Relaxed surfaces of Co4N (Pm-3m)

Miller indices refer to the conventional cell with roughly a = 3.7 Å. A slab's termination, or an adsorbate's site, needn't be the most stable one. Unless it was free, the lattice is the bulk crystal's, which may come from another functional.

A (100) slab (8 Co and 2 N atoms, net moment 14.5 μB), relaxed in r2SCAN with the first 5 atoms held:
10
Lattice="3.7045 0 0 0 3.7045 0 0 0 19.5767" pbc="T T F"
Co 0 0 5.839
Co 1.852 1.852 5.784
Co 1.852 0 7.612
Co 0 1.852 7.612
N 1.852 1.852 7.612
Co 0 0 9.481
Co 1.852 1.852 9.49
Co 1.852 0 11.15
Co 0 1.852 11.15
N 1.852 1.852 11.437

A (100) slab with H added as an adsorbate (16 Co, 1 H and 4 N atoms, net moment 29.2 μB), relaxed in r2SCAN with the first 10 atoms held:
21
Lattice="3.7045 3.7045 0 -3.7045 3.7045 0 0 0 19.5767" pbc="T T F"
N -1.852 1.852 5.66
N 1.852 1.852 5.66
Co 0 1.852 5.946
Co -1.852 3.704 5.946
Co 1.852 3.704 5.946
Co 0 5.557 5.946
Co 0 0 7.612
Co -1.852 1.852 7.612
Co 1.852 1.852 7.612
Co 0 3.704 7.612
Co -0.009 1.822 9.321
Co -0.004 5.541 9.41
N 1.849 1.849 9.508
N -1.859 1.863 9.515
Co -1.843 3.712 9.452
Co 1.852 3.709 9.497
Co 0.054 7.21 11.219
Co -0.067 3.959 11.328
Co -1.497 1.829 11.361
Co 1.502 1.985 11.354
H -0.009 2.386 12.207

A (100) slab with H added as an adsorbate (16 Co, 1 H and 4 N atoms, net moment 29.2 μB), relaxed in r2SCAN with the first 10 atoms held:
21
Lattice="3.7045 3.7045 0 -3.7045 3.7045 0 0 0 19.5767" pbc="T T F"
N -1.852 1.852 5.66
N 1.852 1.852 5.66
Co 0 1.852 5.946
Co -1.852 3.704 5.946
Co 1.852 3.704 5.946
Co 0 5.557 5.946
Co 0 0 7.612
Co -1.852 1.852 7.612
Co 1.852 1.852 7.612
Co 0 3.704 7.612
Co 1.847 3.701 9.437
Co -0.004 5.551 9.437
Co -0.007 1.843 9.52
N 1.839 1.839 9.484
Co -1.861 3.697 9.52
N 1.833 5.538 9.491
Co 0.048 3.752 11.212
Co 0.033 0.033 11.326
Co -1.74 1.964 11.338
Co 1.955 1.955 11.35
H 2.816 2.816 12.445

A (100) slab (16 Co and 4 N atoms, net moment 29.8 μB), relaxed in r2SCAN with the first 10 atoms held:
20
Lattice="3.7045 3.7045 0 -3.7045 3.7045 0 0 0 19.5767" pbc="T T F"
N -1.852 1.852 5.66
N 1.852 1.852 5.66
Co 0 1.852 5.946
Co -1.852 3.704 5.946
Co 1.852 3.704 5.946
Co 0 5.557 5.946
Co 0 0 7.612
Co -1.852 1.852 7.612
Co 1.852 1.852 7.612
Co 0 3.704 7.612
Co -1.853 3.704 9.419
Co -0.001 5.558 9.42
Co 0.001 1.853 9.46
Co 1.852 3.704 9.467
N -1.839 5.544 9.51
N 1.84 5.568 9.507
Co -0.098 3.809 11.234
Co 0.099 7.306 11.238
Co -1.658 1.682 11.375
Co 1.654 2.031 11.378
